Relaxed structures: P63/mmc Mg(10-10) on P-1 Fe3Al2Si3(001)

5 cells of Mg(10-10) on 3 of Fe3Al2Si3(001), with [1-21-3] along [010]; the film is strained by +3.4% and −1.2% in the plane and −0.7% along its normal. The learned potential PET-MAD placed the film on the substrate, for up to three pairs of terminations. DFT then relaxed up to 6 Å on each side of the interface, with the rest of the substrate held and the rest of the film rigid, and the same atoms of each slab alone.

The interface (Al48Fe72Mg50Si72), relaxed in r2SCAN+rVV10:
242
Lattice="-1.1557 6.1499 0 -13.667 0 0 0 0 53.76" pbc="T T F"
Al -13.064 2.809 6.845
Al -8.509 2.809 6.845
Al -3.953 2.809 6.845
Fe -10.792 2.778 7.332
Fe -6.236 2.778 7.332
Fe -1.68 2.778 7.332
Si -14.317 4.795 7.664
Si -9.761 4.795 7.664
Si -5.205 4.795 7.664
Fe -11.956 4.819 8.405
Fe -7.4 4.819 8.405
Fe -2.844 4.819 8.405
Al -9.876 1.001 8.535
Al -5.32 1.001 8.535
Al -0.765 1.001 8.535
Si -12.041 2.632 9.201
Si -7.486 2.632 9.201
Si -2.93 2.632 9.201
Fe -9.782 3.541 9.685
Fe -5.227 3.541 9.685
Fe -0.671 3.541 9.685
Si -13.19 5.757 9.942
Si -8.634 5.757 9.942
Si -4.078 5.757 9.942
Si -10.912 5.315 10.444
Si -6.356 5.315 10.444
Si -1.801 5.315 10.444
Fe -13.126 1.337 10.802
Fe -8.571 1.337 10.802
Fe -4.015 1.337 10.802
Si -10.812 2.232 11.283
Si -6.257 2.232 11.283
Si -1.701 2.232 11.283
Al -13.164 3.814 11.754
Al -8.609 3.814 11.754
Al -4.053 3.814 11.754
Fe -10.959 0.074 12.031
Fe -6.403 0.074 12.031
Fe -1.847 0.074 12.031
Si -13.173 0.279 12.843
Si -8.617 0.279 12.843
Si -4.062 0.279 12.843
Fe -11.964 2.206 13.224
Fe -7.409 2.206 13.224
Fe -2.853 2.206 13.224
Al -11.094 4.413 13.275
Al -6.538 4.413 13.275
Al -1.982 4.413 13.275
Al -9.683 2.453 13.947
Al -5.127 2.453 13.947
Al -0.571 2.453 13.947
Fe -13.368 4.66 13.998
Fe -8.812 4.66 13.998
Fe -4.256 4.66 13.998
Si -11.003 0.438 14.379
Si -6.448 0.438 14.379
Si -1.892 0.438 14.379
Fe -13.223 0.635 15.191
Fe -8.667 0.635 15.191
Fe -4.112 0.635 15.191
Al -12.156 3.068 15.461
Al -7.6 3.068 15.461
Al -3.044 3.068 15.461
Si -14.497 4.636 15.975
Si -9.941 4.636 15.975
Si -5.385 4.636 15.975
Fe -12.204 5.513 16.426
Fe -7.649 5.513 16.426
Fe -3.093 5.513 16.426
Si -9.888 1.515 16.791
Si -5.332 1.515 16.791
Si -0.777 1.515 16.791
Si -12.163 1.132 17.229
Si -7.607 1.132 17.229
Si -3.051 1.132 17.229
Fe -11.002 3.284 17.593
Fe -6.447 3.284 17.593
Fe -1.891 3.284 17.593
Si -13.266 4.161 18.044
Si -8.71 4.161 18.044
Si -4.154 4.161 18.044
Al -11.051 5.729 18.558
Al -6.495 5.729 18.558
Al -1.939 5.729 18.558
Fe -13.384 2.012 18.828
Fe -8.828 2.012 18.828
Fe -4.272 2.012 18.828
Si -11.047 2.209 19.64
Si -6.492 2.209 19.64
Si -1.936 2.209 19.64
Fe -14.395 4.137 20.021
Fe -9.839 4.137 20.021
Fe -5.283 4.137 20.021
Al -12.368 0.194 20.073
Al -7.812 0.194 20.073
Al -3.257 0.194 20.073
Al -12.113 4.384 20.744
Al -7.557 4.384 20.744
Al -3.001 4.384 20.744
Fe -10.086 0.441 20.795
Fe -5.531 0.441 20.795
Fe -0.975 0.441 20.795
Si -13.433 2.368 21.177
Si -8.878 2.368 21.177
Si -4.322 2.368 21.177
Fe -11.097 2.566 21.988
Fe -6.542 2.566 21.988
Fe -1.986 2.566 21.988
Al -14.586 4.999 22.259
Al -10.03 4.999 22.259
Al -5.475 4.999 22.259
Si -11.215 0.416 22.772
Si -6.66 0.416 22.772
Si -2.104 0.416 22.772
Fe -13.479 1.294 23.224
Fe -8.923 1.294 23.224
Fe -4.367 1.294 23.224
Si -12.318 3.446 23.588
Si -7.762 3.446 23.588
Si -3.207 3.446 23.588
Si -10.037 3.062 24.026
Si -5.482 3.062 24.026
Si -0.926 3.062 24.026
Fe -13.432 5.214 24.39
Fe -8.877 5.214 24.39
Fe -4.321 5.214 24.39
Si -11.14 6.092 24.842
Si -6.584 6.092 24.842
Si -2.029 6.092 24.842
Al -12.325 1.509 25.355
Al -7.769 1.509 25.355
Al -3.214 1.509 25.355
Fe -11.258 3.942 25.626
Fe -6.702 3.942 25.626
Fe -2.147 3.942 25.626
Si -13.477 4.14 26.437
Si -8.922 4.14 26.437
Si -4.366 4.14 26.437
Fe -12.269 6.067 26.819
Fe -7.713 6.067 26.819
Fe -3.158 6.067 26.819
Al -10.243 2.124 26.87
Al -5.687 2.124 26.87
Al -1.131 2.124 26.87
Al -13.387 0.165 27.541
Al -8.832 0.165 27.541
Al -4.276 0.165 27.541
Fe -12.516 2.371 27.593
Fe -7.961 2.371 27.593
Fe -3.405 2.371 27.593
Si -11.308 4.299 27.974
Si -6.752 4.299 27.974
Si -2.196 4.299 27.974
Fe -13.516 4.495 28.781
Fe -8.962 4.511 28.793
Fe -4.418 4.507 28.787
Al -11.306 0.767 29.061
Al -6.754 0.78 29.072
Al -2.201 0.771 29.054
Si -13.651 2.335 29.542
Si -9.118 2.357 29.541
Si -4.549 2.364 29.553
Fe -11.344 3.225 30.015
Fe -6.794 3.244 30.042
Fe -2.24 3.219 30.009
Si -10.178 5.391 30.394
Si -5.622 5.391 30.406
Si -1.054 5.388 30.368
Si -12.442 4.968 30.844
Si -3.323 4.984 30.821
Si -7.908 4.985 30.863
Fe -1.013 0.988 31.141
Fe -10.144 1.008 31.176
Fe -5.57 1.042 31.195
Si -12.425 1.86 31.601
Si -7.963 1.934 31.611
Si -3.339 1.915 31.62
Al -0.929 3.462 32.104
Al -10.236 3.49 32.261
Al -5.486 3.501 32.255
Fe -13.659 5.842 32.419
Fe -9.144 5.918 32.425
Fe -4.49 5.919 32.398
Si -6.63 5.905 33.094
Si -11.336 5.867 33.219
Si -2.172 5.889 33.166
Fe -13.713 1.774 33.471
Fe -9.213 1.82 33.602
Fe -4.548 1.823 33.685
Al -6.875 1.635 33.83
Al -2.269 1.764 33.895
Al -11.539 1.621 34.02
Mg -8.189 4.091 34.053
Mg -3.945 4.353 34.535
Mg -13.665 4.04 34.624
Mg -8.447 0.382 35.675
Mg -6.474 6.118 35.703
Mg -10.316 3.373 35.787
Mg -0.258 0.853 35.89
Mg -6.11 2.986 36.171
Mg -3.277 1.969 36.386
Mg -12.266 5.9 36.387
Mg -1.838 4.381 37.695
Mg -12.663 3.064 37.902
Mg -4.774 5.42 37.985
Mg -6.725 0.714 38.207
Mg -9.713 1.802 38.256
Mg -10.328 4.931 38.727
Mg -1.417 1.321 38.872
Mg -7.361 3.775 38.896
Mg -12.214 0.061 39.047
Mg -4.357 2.527 39.037
Mg -5.254 0.041 40.792
Mg -8.219 1.271 40.792
Mg -11.183 2.501 40.792
Mg -14.148 3.731 40.792
Mg -3.445 4.961 40.792
Mg -13.57 0.656 41.676
Mg -2.868 1.886 41.676
Mg -5.832 3.116 41.676
Mg -8.797 4.346 41.676
Mg -11.761 5.576 41.676
Mg -6.736 0.658 43.536
Mg -9.7 1.888 43.536
Mg -12.665 3.117 43.536
Mg -1.962 4.348 43.536
Mg -4.927 5.577 43.536
Mg -12.089 0.041 44.353
Mg -1.387 1.271 44.353
Mg -4.351 2.501 44.353
Mg -7.316 3.731 44.353
Mg -10.28 4.961 44.353
Mg -5.254 0.041 46.29
Mg -8.218 1.271 46.29
Mg -11.183 2.501 46.29
Mg -14.147 3.731 46.29
Mg -3.445 4.961 46.29
Mg -13.57 0.657 47.014
Mg -2.868 1.887 47.014
Mg -5.832 3.117 47.014
Mg -8.797 4.347 47.014
Mg -11.761 5.577 47.014

The strained slab of P63/mmc Mg(10-10) alone (Mg50), relaxed in r2SCAN+rVV10:
50
Lattice="-1.1557 6.1499 0 -13.667 0 0 0 0 25.6" pbc="T T F"
Mg -5.226 0.064 7.021
Mg -8.19 1.294 7.021
Mg -11.155 2.524 7.021
Mg -14.119 3.754 7.021
Mg -3.417 4.984 7.021
Mg -13.541 0.677 7.744
Mg -2.838 1.907 7.744
Mg -5.803 3.137 7.744
Mg -8.767 4.367 7.744
Mg -11.732 5.597 7.744
Mg -6.71 0.675 9.681
Mg -9.675 1.905 9.681
Mg -12.639 3.135 9.681
Mg -1.937 4.365 9.681
Mg -4.901 5.595 9.681
Mg -12.061 0.06 10.498
Mg -1.358 1.29 10.498
Mg -4.323 2.519 10.498
Mg -7.287 3.749 10.498
Mg -10.252 4.979 10.498
Mg -5.228 0.059 12.357
Mg -8.193 1.289 12.357
Mg -11.157 2.519 12.357
Mg -14.122 3.749 12.357
Mg -3.419 4.979 12.357
Mg -13.544 0.674 13.241
Mg -2.842 1.904 13.241
Mg -5.806 3.134 13.241
Mg -8.771 4.364 13.241
Mg -11.736 5.594 13.241
Mg -6.71 0.675 15.101
Mg -9.674 1.905 15.101
Mg -12.639 3.135 15.101
Mg -1.936 4.365 15.101
Mg -4.901 5.595 15.101
Mg -12.063 0.059 15.917
Mg -1.361 1.289 15.917
Mg -4.325 2.519 15.917
Mg -7.29 3.749 15.917
Mg -10.255 4.979 15.917
Mg -5.228 0.059 17.855
Mg -8.192 1.289 17.855
Mg -11.157 2.519 17.855
Mg -14.121 3.749 17.855
Mg -3.419 4.979 17.855
Mg -13.544 0.674 18.579
Mg -2.842 1.905 18.579
Mg -5.806 3.135 18.579
Mg -8.771 4.364 18.579
Mg -11.735 5.594 18.579
